Relaxed crystal structures

Zn4PSe2I (I-42m), relaxed in r2SCAN:
{"group": "I-42m", "cell": {"a": 5.776, "c": 11.499}, "sites": [["P", "2a", 0, 0, 0], ["I", "2b", 0, 0, 0.5], ["Se", "4d", 0, 0.5, 0.25], ["Zn", "8i", 0.2108, 0.2108, 0.1306]]}

Zn4PS2I (I-42m), relaxed in r2SCAN:
{"group": "I-42m", "cell": {"a": 5.63, "c": 11.213}, "sites": [["P", "2a", 0, 0, 0], ["I", "2b", 0, 0, 0.5], ["S", "4d", 0, 0.5, 0.25], ["Zn", "8i", 0.2123, 0.2123, 0.1363]]}

Zn4PS2Cl (I-42m), relaxed in r2SCAN:
{"group": "I-42m", "cell": {"a": 5.443, "c": 11.121}, "sites": [["P", "2a", 0, 0, 0], ["Cl", "2b", 0, 0, 0.5], ["S", "4d", 0, 0.5, 0.25], ["Zn", "8i", 0.2254, 0.2254, 0.1311]]}

Zn4PS2Br (I-42m), relaxed in r2SCAN:
{"group": "I-42m", "cell": {"a": 5.517, "c": 11.165}, "sites": [["P", "2a", 0, 0, 0], ["Br", "2b", 0, 0, 0.5], ["S", "4d", 0, 0.5, 0.25], ["Zn", "8i", 0.2195, 0.2195, 0.1335]]}

Zn4PS2Br (I-4), relaxed in r2SCAN:
{"group": "I-4", "cell": {"a": 5.548, "c": 11.038}, "sites": [["P", "2a", 0, 0, 0], ["S", "2b", 0, 0, 0.5], ["S", "2c", 0, 0.5, 0.25], ["Br", "2d", 0, 0.5, 0.75], ["Zn", "8g", 0.2174, 0.2721, 0.1099]]}

Zn4PSeSBr (I-4), relaxed in r2SCAN:
{"group": "I-4", "cell": {"a": 5.654, "c": 11.074}, "sites": [["P", "2a", 0, 0, 0], ["Se", "2b", 0, 0, 0.5], ["S", "2c", 0, 0.5, 0.25], ["Br", "2d", 0, 0.5, 0.75], ["Zn", "8g", 0.2085, 0.2652, 0.1128]]}

Zn4AsS2Br (I-4), relaxed in r2SCAN:
{"group": "I-4", "cell": {"a": 5.618, "c": 11.121}, "sites": [["As", "2a", 0, 0, 0], ["S", "2b", 0, 0, 0.5], ["S", "2c", 0, 0.5, 0.25], ["Br", "2d", 0, 0.5, 0.75], ["Zn", "8g", 0.2228, 0.2789, 0.1121]]}

Zn4PS2Br (Pmn21), relaxed in r2SCAN:
{"group": "Pmn2_1", "cell": {"a": 7.787, "b": 6.819, "c": 6.434}, "sites": [["P", "2a", 0, 0.837, 0], ["Br", "2a", 0, 0.1693, 0.5023], ["S", "4b", 0.2501, 0.341, 0.0003], ["Zn", "2a", 0, 0.7891, 0.3503], ["Zn", "2a", 0, 0.1622, 0.9225], ["Zn", "4b", 0.2825, 0.3434, 0.3624]]}

Zn4PS2Br (Pc), relaxed in r2SCAN:
{"group": "Pn", "cell": {"a": 7.844, "b": 6.764, "c": 6.429, "beta": 90.09}, "sites": [["P", "2a", 0, 0.8346, 0], ["S", "2a", 0.5002, 0.8238, -0.0004], ["Br", "2a", 0.251, 0.3347, 0.0009], ["S", "2a", 0.7481, 0.3286, -0.0011], ["Zn", "2a", 0.0278, 0.8601, 0.3528], ["Zn", "2a", 0.4712, 0.8578, 0.36], ["Zn", "2a", 0.2574, 0.336, 0.4218], ["Zn", "2a", 0.7434, 0.2908, 0.3596]]}
